Relaxed surfaces of BaCdSnP2 (R-3m)

Miller indices refer to the conventional cell with roughly a = 4.3 Å, c = 49.2 Å. A slab's termination, or an adsorbate's site, needn't be the most stable one. Unless it was free, the lattice is the bulk crystal's, which may come from another functional.

A (0001) slab (2 Ba, 2 Cd, 4 P and 2 Sn atoms), relaxed in r2SCAN:
10
Lattice="4.3137 0 0 -2.1568 3.7357 0 0 0 30.167" pbc="T T F"
Sn 0 0 7.86
P 2.157 1.245 9.154
Ba 0 2.49 11.224
P 0 0 13.287
Cd 2.157 1.245 14.09
Cd 0 0 16.077
P 2.157 1.245 16.88
Ba 0 2.49 18.943
P 0 0 21.013
Sn 2.157 1.245 22.307
